Relaxed structures: OsTe2

Films of OsTe2 with (010) faces were cut to different thicknesses. Each has the bulk's composition, and bare surfaces. The in-plane lattice was held at the bulk's, and all atoms relaxed.

OsTe2 (Pnnm), relaxed in N12 (VASP):
{"group": "Pnnm", "cell": {"a": 5.216, "b": 6.356, "c": 4.05}, "sites": [["Os", "2a", 0, 0, 0], ["Te", "4g", 0.2245, 0.3669, 0]]}

The (010) surface of OsTe2 (Pnnm), 6.4 Å film, relaxed in r2SCAN (our DFT code):
6
Lattice="4.0715 0 0 0 5.3201 0 0 0 17.9067" pbc="T T F"
Te 0 4.065 6.422
Os 2.036 2.71 7.485
Te 0 1.204 8.168
Te 2.036 3.864 9.739
Os 0 0.05 10.422
Te 2.036 1.405 11.484

The (010) surface of OsTe2 (Pnnm), 6.4 Å film, relaxed in PBEsol (our DFT code):
6
Lattice="4.0584 0 0 0 5.2631 0 0 0 17.9067" pbc="T T F"
Te 0 4.015 6.436
Os 2.029 2.681 7.485
Te 0 1.198 8.173
Te 2.029 3.83 9.734
Os 0 0.05 10.422
Te 2.029 1.383 11.471

The (010) surface of OsTe2 (Pnnm), 6.4 Å film, relaxed in N12 (VASP):
6
Lattice="4.0495 0 0 0 5.2158 0 0 0 17.9067" pbc="T T F"
Te 0 3.978 6.456
Os 2.025 2.655 7.493
Te 0 1.191 8.178
Te 2.025 3.799 9.729
Os 0 0.047 10.414
Te 2.025 1.37 11.451

The (010) surface of OsTe2 (Pnnm), 9.6 Å film, relaxed in r2SCAN (our DFT code):
9
Lattice="4.0715 0 0 0 5.3201 0 0 0 21.1038" pbc="T T F"
Te 0 4.081 6.411
Os 2.036 2.735 7.455
Te 0 1.198 8.163
Te 2.036 3.856 9.7
Os 0 0 10.552
Te 2.036 1.464 11.404
Te 0 4.122 12.941
Os 2.036 2.585 13.649
Te 0 1.239 14.692

The (010) surface of OsTe2 (Pnnm), 9.6 Å film, relaxed in PBEsol (our DFT code):
9
Lattice="4.0584 0 0 0 5.2631 0 0 0 21.1038" pbc="T T F"
Te 0 4.002 6.425
Os 2.029 2.696 7.468
Te 0 1.177 8.177
Te 2.029 3.819 9.699
Os 0 0 10.552
Te 2.029 1.444 11.405
Te 0 4.086 12.927
Os 2.029 2.567 13.636
Te 0 1.261 14.678

The (010) surface of OsTe2 (Pnnm), 9.6 Å film, relaxed in N12 (VASP):
9
Lattice="4.0495 0 0 0 5.2158 0 0 0 21.1038" pbc="T T F"
Te 0 3.985 6.464
Os 2.025 2.677 7.482
Te 0 1.18 8.191
Te 2.025 3.79 9.707
Os 0 0 10.552
Te 2.025 1.426 11.396
Te 0 4.036 12.913
Os 2.025 2.539 13.622
Te 0 1.231 14.64

The (010) surface of OsTe2 (Pnnm), 12.8 Å film, relaxed in r2SCAN (our DFT code):
12
Lattice="4.0715 0 0 0 5.3201 0 0 0 24.3008" pbc="T T F"
Te 0 4.082 6.409
Os 2.036 2.729 7.443
Te 0 1.196 8.149
Te 2.036 3.845 9.688
Os 0 5.302 10.528
Te 2.036 1.466 11.4
Te 0 4.126 12.901
Os 2.036 2.642 13.773
Te 0 1.185 14.612
Te 2.036 3.856 16.152
Os 0 0.069 16.858
Te 2.036 1.422 17.891

The (010) surface of OsTe2 (Pnnm), 12.8 Å film, relaxed in PBEsol (our DFT code):
12
Lattice="4.0584 0 0 0 5.2631 0 0 0 24.3008" pbc="T T F"
Te 0 4.022 6.437
Os 2.029 2.698 7.466
Te 0 1.187 8.174
Te 2.029 3.814 9.699
Os 0 5.251 10.539
Te 2.029 1.448 11.41
Te 0 4.079 12.891
Os 2.029 2.619 13.761
Te 0 1.183 14.602
Te 2.029 3.819 16.126
Os 0 0.067 16.835
Te 2.029 1.391 17.864

The (010) surface of OsTe2 (Pnnm), 12.8 Å film, relaxed in N12 (VASP):
12
Lattice="4.0495 0 0 0 5.2158 0 0 0 24.3008" pbc="T T F"
Te 0 3.99 6.477
Os 2.025 2.675 7.491
Te 0 1.182 8.196
Te 2.025 3.781 9.716
Os 0 5.2 10.548
Te 2.025 1.428 11.41
Te 0 4.036 12.891
Os 2.025 2.592 13.753
Te 0 1.173 14.585
Te 2.025 3.79 16.105
Os 0 0.067 16.81
Te 2.025 1.382 17.823

The (010) surface of OsTe2 (Pnnm), 16.0 Å film, relaxed in r2SCAN (our DFT code):
15
Lattice="4.0715 0 0 0 5.3201 0 0 0 27.4979" pbc="T T F"
Te 0 4.093 6.4
Os 2.036 2.739 7.432
Te 0 1.205 8.138
Te 2.036 3.854 9.679
Os 0 5.311 10.52
Te 2.036 1.474 11.389
Te 0 4.138 12.891
Os 2.036 2.66 13.749
Te 0 1.182 14.607
Te 2.036 3.846 16.109
Os 0 0.009 16.978
Te 2.036 1.466 17.819
Te 0 4.115 19.36
Os 2.036 2.581 20.066
Te 0 1.228 21.098

The (010) surface of OsTe2 (Pnnm), 16.0 Å film, relaxed in PBEsol (our DFT code):
15
Lattice="4.0584 0 0 0 5.2631 0 0 0 27.4979" pbc="T T F"
Te 0 4.027 6.438
Os 2.029 2.703 7.466
Te 0 1.192 8.174
Te 2.029 3.818 9.699
Os 0 5.254 10.541
Te 2.029 1.45 11.408
Te 0 4.086 12.892
Os 2.029 2.632 13.749
Te 0 1.177 14.606
Te 2.029 3.814 16.09
Os 0 0.01 16.957
Te 2.029 1.445 17.799
Te 0 4.071 19.324
Os 2.029 2.56 20.032
Te 0 1.236 21.06

The (010) surface of OsTe2 (Pnnm), 16.0 Å film, relaxed in N12 (VASP):
15
Lattice="4.0495 0 0 0 5.2158 0 0 0 27.4979" pbc="T T F"
Te 0 4 6.488
Os 2.025 2.684 7.499
Te 0 1.19 8.205
Te 2.025 3.788 9.725
Os 0 5.206 10.559
Te 2.025 1.433 11.418
Te 0 4.047 12.902
Os 2.025 2.608 13.749
Te 0 1.169 14.596
Te 2.025 3.782 16.08
Os 0 0.01 16.939
Te 2.025 1.428 17.773
Te 0 4.026 19.293
Os 2.025 2.532 19.999
Te 0 1.216 21.01
